Relaxed structures: Pm-3m YMg(110) on F-43m GaN(110)

2 cells of YMg(110) on 3 of GaN(110), with [1-10] along [1-1-2]; the film is strained by +2.4% and +2.4% in the plane and −0.9% along its normal. The learned potential PET-MAD placed the film on the substrate, for up to three pairs of terminations. DFT then relaxed up to 6 Å on each side of the interface, with the rest of the substrate held and the rest of the film rigid, and the same atoms of each slab alone.

The interface (36 Ga, 10 Mg, 36 N and 10 Y atoms), relaxed in r2SCAN+rVV10:
92
Lattice="3.1795 4.4965 0 -6.359 4.4965 0 0 0 43.2" pbc="T T F"
N -3.177 3.362 6.541
N 0.003 3.362 6.541
N -3.177 7.858 6.541
Ga -1.588 2.466 6.769
Ga 1.592 2.466 6.769
Ga -1.588 6.962 6.769
Ga 0.002 0.015 8.098
Ga -3.177 4.512 8.098
Ga 0.002 4.512 8.098
N -4.768 5.612 8.138
N -1.588 5.612 8.138
N 1.591 5.612 8.138
N -3.179 3.382 9.723
N 0.001 3.382 9.723
N -3.179 7.878 9.723
Ga -1.589 2.258 9.75
Ga 1.591 2.258 9.75
Ga -1.589 6.754 9.75
Ga 0 0 11.316
N -1.59 1.124 11.316
Ga -3.179 4.497 11.316
Ga 0 4.497 11.316
N -4.769 5.621 11.316
N -1.59 5.621 11.316
Ga -1.59 2.248 12.906
Ga 1.59 2.248 12.906
N -3.179 3.372 12.906
N 0 3.372 12.906
Ga -1.59 6.745 12.906
N -3.179 7.869 12.906
Ga 0 0 14.496
N -1.59 1.124 14.496
Ga -3.179 4.497 14.496
Ga 0 4.497 14.496
N -4.769 5.621 14.496
N -1.59 5.621 14.496
Ga -1.59 2.248 16.085
Ga 1.59 2.248 16.085
N -3.179 3.372 16.085
N 0 3.372 16.085
Ga -1.59 6.745 16.085
N -3.179 7.869 16.085
Ga 0 0 17.675
N -1.59 1.124 17.675
Ga -3.179 4.497 17.675
Ga 0 4.497 17.675
N -4.769 5.621 17.675
N -1.59 5.621 17.675
N -3.183 7.859 19.25
Ga -1.594 2.246 19.264
Ga 1.586 2.245 19.256
N -3.178 3.375 19.264
N -0.004 3.368 19.261
Ga -1.588 6.747 19.264
Ga -3.176 4.509 20.847
Ga -0.003 4.494 20.84
Ga 3.167 4.49 20.828
N -4.781 5.606 20.832
N -1.581 5.628 20.867
N 1.581 5.616 20.851
N -0.019 3.347 22.425
N -3.159 3.4 22.442
Ga -4.787 6.701 22.434
Ga -1.571 6.773 22.446
N -3.2 7.827 22.384
Ga -1.609 2.234 22.456
Ga -0.036 4.464 23.985
N -4.801 5.566 24.002
N 1.568 5.596 24.02
Ga -3.21 8.907 23.988
Ga -3.142 4.552 24.057
N -1.559 5.74 24.135
Mg -4.809 6.615 25.773
Y -1.544 7.319 25.851
Mg -1.591 4.124 26.244
Y 1.615 5.371 26.193
Y -3.233 5.297 28.742
Mg -0.077 6.438 28.745
Mg -3.119 8.605 28.749
Y 0.018 3.02 28.794
Mg -1.598 4.147 31.417
Y 1.581 5.271 31.417
Mg -4.778 6.396 31.417
Y -1.598 7.52 31.417
Mg -0.006 6.399 34.019
Mg -3.185 8.648 34.019
Y -0.011 3.024 34.098
Y -3.19 5.272 34.098
Y 1.576 5.271 36.564
Y -1.603 7.52 36.564
Mg -1.601 4.15 36.732
Mg -4.781 6.398 36.732

The strained slab of Pm-3m YMg(110) alone (10 Mg and 10 Y atoms), relaxed in r2SCAN+rVV10:
20
Lattice="3.1795 4.4965 0 -6.359 4.4965 0 0 0 24" pbc="T T F"
Mg -1.603 4.146 6.633
Mg -4.782 6.395 6.633
Y 1.577 5.27 6.848
Y -1.603 7.518 6.848
Y -0.013 3.023 9.279
Y -3.192 5.271 9.279
Mg -0.013 6.395 9.406
Mg -3.192 8.643 9.406
Mg -1.602 4.147 12
Y 1.578 5.271 12
Mg -4.781 6.395 12
Y -1.602 7.519 12
Mg -0.009 6.399 14.602
Mg -3.189 8.647 14.602
Y -0.014 3.023 14.682
Y -3.194 5.272 14.682
Y 1.572 5.271 17.148
Y -1.607 7.519 17.148
Mg -1.605 4.15 17.315
Mg -4.784 6.398 17.315
